Relaxed surfaces of As5Ni2Pt2 (P-6m2)

Miller indices refer to the conventional cell with roughly a = 3.7 Å, c = 12.7 Å. A slab's termination, or an adsorbate's site, needn't be the most stable one. Unless it was free, the lattice is the bulk crystal's, which may come from another functional.

A (0001) slab (As5Ni2Pt2), relaxed in RPBE:
9
Lattice="3.8487 0 0 -1.9244 3.3331 0 0 0 24.2629" pbc="T T F"
As 0 2.222 7.022
Pt 0 0 8.227
As 1.924 1.111 9.73
Ni 0 0 10.891
As 0 2.222 12.131
Ni 0 0 13.372
As 1.924 1.111 14.533
Pt 0 0 16.036
As 0 2.222 17.24

A (0001) slab with H added as an adsorbate (As15HNi6Pt6), relaxed in RPBE with the first 18 atoms held:
28
Lattice="0 6.6662 0 -5.7731 3.3331 0 0 0 24.2629" pbc="T T F"
As -3.849 2.222 5.772
As 0 2.222 5.772
As -1.924 5.555 5.772
Pt 0 0 6.977
Pt -1.924 3.333 6.977
Pt -3.849 6.666 6.977
As -1.924 1.111 8.48
As -3.849 4.444 8.48
As 0 4.444 8.48
Ni 0 0 9.641
Ni -1.924 3.333 9.641
Ni -3.849 6.666 9.641
As -3.849 2.222 10.881
As 0 2.222 10.881
As -1.924 5.555 10.881
Ni 0 0 12.122
Ni -1.924 3.333 12.122
Ni -3.849 6.666 12.122
As -3.817 4.428 13.254
As 0 4.484 13.256
As -1.956 7.761 13.254
Pt -2.026 3.399 14.796
Pt 0 6.557 14.795
Pt -3.747 6.732 14.796
As 0 2.231 15.764
As -3.85 2.229 16.071
As -1.923 5.562 16.071
H 0 2.231 17.309

A (0001) slab with H added as an adsorbate (As15HNi6Pt6), relaxed in RPBE with the first 18 atoms held:
28
Lattice="0 6.6662 0 -5.7731 3.3331 0 0 0 24.2629" pbc="T T F"
As -3.849 2.222 5.772
As 0 2.222 5.772
As -1.924 5.555 5.772
Pt 0 0 6.977
Pt -1.924 3.333 6.977
Pt -3.849 6.666 6.977
As -1.924 1.111 8.48
As -3.849 4.444 8.48
As 0 4.444 8.48
Ni 0 0 9.641
Ni -1.924 3.333 9.641
Ni -3.849 6.666 9.641
As -3.849 2.222 10.881
As 0 2.222 10.881
As -1.924 5.555 10.881
Ni 0 0 12.122
Ni -1.924 3.333 12.122
Ni -3.849 6.666 12.122
As -3.872 4.411 13.311
As 0 4.426 13.258
As -1.902 7.744 13.311
Pt -1.979 3.313 14.758
Pt 0 6.423 14.779
Pt -3.794 6.646 14.758
H 0 1.06 16.029
As -1.956 5.475 16.04
As -3.817 8.808 16.04
As 0 2.721 16.216
